Relaxed surfaces of InHf3S6 (R-3)

Miller indices refer to the conventional cell with roughly a = 6.3 Å, c = 21.4 Å. A slab's termination, or an adsorbate's site, needn't be the most stable one. Unless it was free, the lattice is the bulk crystal's, which may come from another functional.

A (0001) slab (12 Hf, 4 In and 24 S atoms), relaxed in r2SCAN+rVV10:
40
Lattice="6.2275 0 0 0 10.7864 0 0 0 30.3434" pbc="T T F"
In 6.221 0 7.842
S 4.132 3.572 9.832
S 1.029 5.406 9.826
S 4.154 7.203 9.833
S 4.18 0.01 9.866
S 1.035 1.754 9.862
S 1.017 9.021 9.863
Hf 6.214 3.612 11.249
Hf 3.11 5.394 11.282
Hf 6.214 7.177 11.316
Hf 3.121 8.975 11.293
Hf 3.121 1.809 11.352
Hf 6.222 0 11.464
S 5.188 1.841 12.836
S 2.058 3.609 12.778
S 5.179 5.384 12.782
S 2.071 7.183 12.78
S 5.174 8.956 12.84
S 2.108 10.779 12.833
In 0.037 3.668 15.145
In 3.076 8.916 15.198
S 1.006 1.805 17.51
S 4.168 3.628 17.504
S 4.153 10.743 17.507
S 1.042 5.401 17.564
S 4.162 7.2 17.562
S 1.056 8.975 17.566
Hf 3.12 1.798 18.879
Hf 3.127 5.407 19.027
Hf 6.22 10.775 18.992
Hf 6.22 3.609 19.05
Hf 0.004 7.19 19.061
Hf 3.127 8.972 19.094
S 2.079 0.044 20.481
S 5.161 1.788 20.478
S 2.097 3.563 20.48
S 5.187 5.381 20.51
S 2.084 7.178 20.517
S 5.209 9.012 20.512
In 3.12 1.798 22.502

A (0001) slab (6 Hf, 2 In and 12 S atoms), relaxed in r2SCAN+rVV10 with the first 7 atoms held:
20
Lattice="6.2275 0 0 -3.1138 5.3932 0 0 0 27.9886" pbc="T T F"
In 0 3.595 12.817
S 1.02 1.805 15.172
S -2.061 3.607 15.172
S 1.04 5.374 15.172
Hf 3.114 1.798 16.59
Hf 0 0 16.653
Hf 0 3.595 16.716
S 4.161 0.013 7.513
S 1.044 1.783 7.513
S 4.136 3.597 7.513
Hf 0 3.595 8.903
Hf 0 0 8.982
Hf 3.114 1.798 8.975
S -1.034 1.809 10.45
S 2.064 3.594 10.45
S -1.03 5.384 10.45
S 2.073 0.018 18.166
S 5.176 1.786 18.166
S 2.093 3.589 18.166
In 3.114 1.798 20.137
